Relaxed crystal structures

CdMnSe2 (P3m1), relaxed in r2SCAN:
{"group": "P3m1", "cell": {"a": 4.24, "c": 6.928}, "sites": [["Cd", "1a", 0, 0, 0], ["Mn", "1b", "1/3", "2/3", 0.4922], ["Se", "1a", 0, 0, 0.3834], ["Se", "1b", "1/3", "2/3", 0.8588]]}

ZnCoSe2 (P3m1), relaxed in r2SCAN:
{"group": "P3m1", "cell": {"a": 3.955, "c": 6.531}, "sites": [["Zn", "1a", 0, 0, 0], ["Co", "1b", "1/3", "2/3", 0.4968], ["Se", "1a", 0, 0, 0.3769], ["Se", "1b", "1/3", "2/3", 0.868]]}

LiFeSe2 (Pc), relaxed in r2SCAN:
{"group": "Pc", "cell": {"a": 6.615, "b": 3.899, "c": 6.952, "beta": 94.05}, "sites": [["Li", "2a", 0, 0.2407, 0], ["Fe", "2a", 0.4958, 0.2468, 0.707], ["Se", "2a", 0.1535, 0.2593, 0.6844], ["Se", "2a", 0.6355, 0.2594, 0.3844]]}

LiFeSe2 (P3m1), relaxed in r2SCAN:
{"group": "P3m1", "cell": {"a": 3.999, "c": 6.707}, "sites": [["Li", "1a", 0, 0, 0], ["Fe", "1b", "1/3", "2/3", 0.526], ["Se", "1a", 0, 0, 0.3949], ["Se", "1b", "1/3", "2/3", 0.8636]]}
